Relaxed crystal structures

Co7Ni3 (Amm2), relaxed in PBEsol:
{"group": "Amm2", "cell": {"a": 3.482, "b": 3.481, "c": 17.163}, "sites": [["Co", "2a", 0, 0, 0], ["Co", "2a", 0, 0, 0.2002], ["Co", "2a", 0, 0, 0.4006], ["Co", "2a", 0, 0, 0.6011], ["Co", "2b", 0.5, 0, 0.0998], ["Co", "2b", 0.5, 0, 0.3006], ["Co", "2b", 0.5, 0, 0.7007], ["Ni", "2a", 0, 0, 0.8006], ["Ni", "2b", 0.5, 0, 0.5004], ["Ni", "2b", 0.5, 0, 0.9003]]}

Tm3NiSi3 (C2/m), relaxed in r2SCAN:
{"group": "C2/m", "cell": {"a": 10.163, "b": 4.127, "c": 13.34, "beta": 110.62}, "sites": [["Tm", "4i", 0.0304, 0, 0.3806], ["Tm", "4i", 0.1011, 0, 0.9213], ["Tm", "4i", 0.2474, 0, 0.2278], ["Ni", "4i", 0.2522, 0, 0.5979], ["Si", "4i", 0.3621, 0, 0.457], ["Si", "4i", 0.3844, 0, 0.9236], ["Si", "4i", 0.4536, 0, 0.7634]]}

Ni9SiSb2 (P4/mmm), relaxed in r2SCAN:
{"group": "P4/mmm", "cell": {"a": 3.632, "c": 10.782}, "sites": [["Ni", "1a", 0, 0, 0], ["Ni", "2e", 0, 0.5, 0.5], ["Ni", "2g", 0, 0, 0.3266], ["Ni", "4i", 0, 0.5, 0.1508], ["Si", "1c", 0.5, 0.5, 0], ["Sb", "2h", 0.5, 0.5, 0.3258]]}

Ni9SiSb2 (R-3m), relaxed in r2SCAN:
{"group": "R-3m", "cell": {"a": 5.108, "c": 18.934}, "sites": [["Si", "3a", 0, 0, 0], ["Sb", "6c", 0, 0, 0.2185], ["Ni", "9e", 0.5, 0, 0], ["Ni", "18h", 0.498, 0.502, 0.2276]]}

Ni9SiSb2 (P-3m1), relaxed in r2SCAN:
{"group": "P-3m1", "cell": {"a": 5.128, "c": 6.251}, "sites": [["Si", "1a", 0, 0, 0], ["Sb", "2d", "1/3", "2/3", 0.3401], ["Ni", "3e", 0.5, 0, 0], ["Ni", "6i", 0.8378, 0.1622, 0.3201]]}
